Relaxed point defects in Ag2GaBO4 (I-4)

Each is one defect in a periodic cell, named by the atoms that it adds and removes. Nearby atoms may have rearranged, and its site needn't be the most stable one. Unless it was free, the lattice is the bulk crystal's, which may come from another functional.

One interstitial B atom (Ag16B9Ga8O32, charge +2, atomic moments summing to 0.8 μB), loosely relaxed in r2SCAN:
65
Lattice="-9.7885 0 0 0 -9.7885 0 -4.8943 -4.8943 7.5068" pbc="T T T"
Ga -2.421 -7.411 0.036
Ga -7.33 -7.339 0.038
Ag -4.939 -0.022 0.022
Ag -0.012 -0.041 0.005
O -2.63 -4.061 0.888
O -7.964 -8.788 0.985
O -8.05 -3.9 0.964
O -6.771 -1.132 1.041
O -3.086 -8.771 1.083
O -6.679 -5.945 1.077
O -1.821 -1.111 1.079
O -1.597 -6.195 1.247
B -1.669 -4.899 1.612
B -3.838 -4.252 1.603
Ag -5.043 -2.48 1.711
B -2.504 -9.864 1.919
B -7.365 -9.826 1.853
Ag -4.915 -7.403 1.885
B -7.4 -4.898 1.863
Ag -9.683 -2.374 1.877
Ag -9.663 -7.572 1.976
O -3.611 -10.555 2.641
O -3.853 -5.198 2.553
O -8.449 -10.401 2.702
O -6.314 -9.222 2.683
O -8.391 -5.583 2.7
O -10.902 -4.276 2.668
O -6.46 -4.151 2.738
O -11.328 -9.267 2.856
Ga -4.915 -9.818 3.727
Ag -7.355 -7.425 3.706
Ag -2.482 -7.207 3.67
Ag -7.384 -12.134 3.818
Ga -9.833 -9.828 3.779
Ag -12.216 -2.478 3.796
Ga -9.619 -4.921 3.873
Ga -5.151 -4.785 3.862
O -4.293 -8.312 4.623
O -9.184 -8.433 4.81
O -10.418 -6.305 4.774
O -5.638 -6.271 4.793
O -4.281 -3.471 4.79
O -10.383 -11.237 4.853
O -5.531 -11.138 4.866
O -9.07 -3.524 4.933
Ag -12.318 -9.796 5.477
B -4.904 -7.318 5.547
Ag -7.387 -9.813 5.562
B -9.835 -7.379 5.611
Ag -12.235 -4.866 5.587
B -9.767 -12.262 5.725
B -4.883 -12.224 5.656
Ag -7.357 -4.904 5.756
O -13.631 -6.678 6.35
O -10.94 -7.996 6.392
O -5.912 -7.991 6.412
O -10.835 -12.891 6.519
O -5.928 -12.871 6.492
O -13.596 -11.617 6.471
O -8.811 -6.778 6.523
O -8.744 -11.585 6.615
Ag -9.959 -9.773 7.329
Ag -4.836 -9.779 7.263
Ga -7.277 -7.253 7.378
Ga -12.327 -7.367 7.452
